Relaxed surfaces of LiLuN4O12 (P1)

Miller indices refer to the conventional cell with roughly a = 8.1 Å, b = 14.7 Å, c = 7.5 Å, alpha = 56.6°, beta = 68.4°, gamma = 56.2°. A slab's termination, or an adsorbate's site, needn't be the most stable one. Unless it was free, the lattice is the bulk crystal's, which may come from another functional.

A (100) slab (4 Li, 4 Lu, 16 N and 48 O atoms), relaxed in r2SCAN with the first 28 atoms held:
72
Lattice="7.5166 0 0 -0.3632 11.9598 0 0 0 28.8081" pbc="T T F"
O 2.472 1.697 11.988
Lu 3.746 3.757 12.073
O 6.99 1.356 12.228
N 5.896 1.93 12.161
O 1.539 4.304 12.488
O 5.608 4.916 12.979
O 1.614 0.15 13.221
N 2.267 1.209 13.164
O 5.255 2.213 13.188
O 4.154 11.353 13.775
N 5.021 5.092 14.084
O 2.696 1.785 14.151
O 3.825 4.667 14.162
N 4.091 10.731 14.799
O 5.561 5.634 15.033
O 5.015 9.984 15.234
O 1.322 6.628 15.276
O 3.183 7.748 15.254
O 3.038 10.769 15.566
Li 2.222 0.486 15.71
O 0.438 3.767 15.722
N 2.07 7.446 15.781
Li 7.293 5.664 15.987
O 0.517 1.667 16.308
N 0.117 2.87 16.483
O 5.315 0.9 16.596
O 1.789 8.045 16.868
O 5.847 7.981 16.924
O 1.238 2.607 7.756
N 1.181 1.892 8.714
O -0.061 10.854 9.017
O 2.11 1.129 9.104
O 5.696 9.576 9.065
O 0.113 1.841 9.467
N 6.385 10.464 9.557
Li 6.45 3.413 9.716
O 4.96 6.78 9.729
O 4.822 4.641 10.139
Li 4.504 8.629 10.271
O 2.076 3.911 10.437
N 4.503 5.852 10.387
O 2.587 10.938 10.658
O 6.064 11.018 10.653
Lu 0.965 0.163 10.885
O 0.02 4.421 10.938
O 5.39 2.29 11.044
O 2.758 8.797 11.035
N 2.102 9.832 11.056
N 1.179 4.222 11.285
O 3.708 6.026 11.338
O 0.909 9.851 11.453
O 3.253 1.437 17.038
Lu 3.864 9.113 17.094
O 0.791 11.331 17.189
N 4.407 1.262 17.41
O 6.892 3.06 17.473
N 5.43 6.908 17.487
O 6.168 5.949 17.638
O 4.222 6.907 17.842
O 5.322 10.723 18.069
Lu 6.971 0.794 18.309
N 1.239 10.883 18.288
O 2.352 10.337 18.362
O 4.75 1.42 18.608
O 1.337 1.835 19.097
N 5.133 10.296 19.302
O 0.536 11.038 19.296
O 4.553 9.197 19.388
N 0.768 2.186 20.201
O 5.508 10.983 20.218
O 7.056 1.794 20.297
O 1.319 2.816 21.05
